Relaxed surfaces of PbCd2O4 (Pbam)

Miller indices refer to the conventional cell with roughly a = 5.7 Å, b = 9.9 Å, c = 3.3 Å. A slab's termination, or an adsorbate's site, needn't be the most stable one. Unless it was free, the lattice is the bulk crystal's, which may come from another functional.

A (010) slab (8 Cd, 16 O and 4 Pb atoms), relaxed in r2SCAN:
28
Lattice="3.3137 0 0 0 5.6897 0 0 0 33.3574" pbc="T T F"
O 0 1.114 7.329
Cd 1.657 2.426 7.683
O 1.657 4.296 8.698
Pb 0 5.689 9.157
O 1.657 1.314 9.797
Cd 1.657 3.196 11.038
O 0 4.808 11.132
O 0 2.005 12.223
Cd 1.657 0.345 12.374
O 1.657 4.239 13.766
Pb 0 2.828 14.202
O 1.657 1.431 14.593
Cd 1.657 5.325 15.942
O 0 3.659 16.184
O 0 0.814 17.173
Cd 1.657 2.48 17.415
O 1.657 4.276 18.764
Pb 0 5.673 19.155
O 1.657 1.394 19.591
Cd 1.657 3.19 20.983
O 0 4.85 21.134
O 0 1.964 22.225
Cd 1.657 0.352 22.319
O 1.657 4.159 23.561
Pb 0 2.844 24.201
O 1.657 1.451 24.659
Cd 1.657 5.27 25.674
O 0 3.959 26.029

A (111) slab (16 Cd, 32 O and 8 Pb atoms), relaxed in r2SCAN:
56
Lattice="6.5843 0 0 1.6677 10.3581 0 0 0 24.5504" pbc="T T F"
O 1.537 2.652 7.302
O 4.579 4.336 7.422
O 2.018 10.052 7.527
Cd 2.757 8.057 7.813
Cd 5.998 2.745 7.874
O 7.09 7.567 7.989
Pb 2.601 4.233 8.148
Pb 6.658 9.652 8.242
O 4.266 1.268 8.322
Cd 5.456 6.111 8.44
Cd 1.948 0.872 8.631
O 4.582 9.021 8.669
O 3.14 6.225 8.901
O 7.163 4.737 9.055
O 6.687 1.808 9.955
O 2.91 3.472 10.153
Cd 1.242 7.02 10.251
O 6.979 9.304 10.361
Cd 4.403 1.858 10.59
O 5.545 6.735 10.772
Pb 0.812 3.596 10.905
Pb 4.91 8.784 10.905
O 2.544 0.442 10.998
Cd 3.766 5.364 11.248
Cd 0.296 0.073 11.52
O 2.875 8.147 11.452
O 5.345 3.798 11.718
O 1.502 5.404 11.882
O 4.996 0.996 12.668
O 1.153 2.603 12.832
Cd 6.202 6.328 13.03
O 5.29 8.611 13.099
Cd 2.732 1.037 13.302
Pb 5.686 2.805 13.645
O 3.954 5.958 13.553
Pb 3.255 7.974 13.646
O 2.621 10.023 13.779
Cd 2.095 4.542 13.961
O 7.771 7.454 14.189
Cd 6.924 9.739 14.3
O 3.588 2.928 14.397
O 6.395 4.592 14.595
O 5.919 1.664 15.495
O 3.358 0.175 15.649
Cd 4.55 5.528 15.92
O 3.584 7.737 15.881
Cd 1.042 0.289 16.111
O 2.232 5.132 16.228
Pb 1.507 7.106 16.309
Pb 3.897 2.167 16.402
O 7.66 9.192 16.561
Cd 7.084 3.655 16.677
Cd 5.409 8.701 16.737
O 6.148 6.706 17.023
O 1.919 2.065 17.128
O 4.96 3.748 17.248

A (101) slab (16 Cd, 32 O and 8 Pb atoms), relaxed in r2SCAN:
56
Lattice="6.5843 0 0 0 9.9544 0 0 0 25.8872" pbc="T T F"
O 2.787 4.663 7.246
O 6.399 3.043 7.622
Pb 0.809 4.832 7.99
Cd 3.503 6.537 8.047
Cd 4.28 3.291 8.109
O 1.299 6.915 8.311
O 5.371 0.191 8.658
O 5.359 5.532 8.675
O 2.625 1.988 8.949
Cd 6.254 8.171 9.166
Pb 3.43 0.101 9.439
Cd 0.315 1.675 9.355
O 3.879 7.953 9.69
O 1.349 9.54 10.032
O 1.167 4.618 10.131
O 4.974 3.016 10.404
Cd 2.028 6.781 10.678
Pb 5.683 4.996 10.811
Cd 2.718 3.238 10.977
O 6.357 7.012 11.247
O 3.649 5.435 11.545
O 3.694 0.358 11.564
O 0.9 1.987 11.738
Cd 4.553 8.174 12.088
Pb 1.592 0.013 12.199
Cd 5.232 1.798 12.362
O 2.28 7.975 12.644
O 6.061 4.592 12.945
O 6.144 9.569 12.942
O 3.341 2.998 13.244
Cd 0.389 6.775 13.526
Pb 4.029 4.99 13.689
Cd 1.068 3.197 13.799
O 4.721 6.964 14.149
O 1.972 0.458 14.342
O 1.927 5.335 14.323
O 5.848 2.034 14.64
Cd 2.903 8.215 14.91
Pb 6.522 0.019 15.076
Cd 3.593 1.803 15.209
O 0.647 7.993 15.483
O 4.454 9.596 15.756
O 4.272 4.563 15.855
O 1.741 2.976 16.198
Pb 2.19 5.078 16.448
Cd 5.306 6.652 16.532
Cd 5.952 3.194 16.722
O 2.995 6.965 16.938
O 0.262 0.555 17.212
O 0.25 5.168 17.229
O 4.322 1.938 17.577
Cd 2.118 1.56 17.84
Cd 1.341 8.268 17.778
Pb 4.812 9.809 17.897
O 5.807 8.02 18.266
O 2.834 9.64 18.641

A (100) slab (8 Cd, 16 O and 4 Pb atoms), relaxed in r2SCAN:
28
Lattice="3.3137 0 0 0 9.9544 0 0 0 25.7729" pbc="T T F"
O 1.657 3.994 7.478
O 0 6.987 7.906
Cd 1.657 2.079 8.517
Pb 0 4.994 8.533
Cd 1.657 7.91 9.01
O 1.657 0.264 9.702
O 0 3.06 9.655
O 1.657 5.452 10.035
O 0 7.99 10.743
Cd 1.657 3.446 11.238
Pb 0 0.076 11.288
Cd 1.657 6.767 11.881
O 0 2.014 12.202
O 1.657 9.668 12.699
O 1.657 4.691 13.074
O 0 6.991 13.57
Cd 1.657 1.79 13.892
Pb 0 5.053 14.485
Cd 1.657 8.423 14.535
O 0 3.013 15.03
O 1.657 0.475 15.738
O 1.657 5.241 16.071
O 0 8.037 16.118
Cd 1.657 2.933 16.763
Pb 0 0.016 17.24
Cd 1.657 7.056 17.256
O 0 2.01 17.867
O 1.657 8.971 18.295
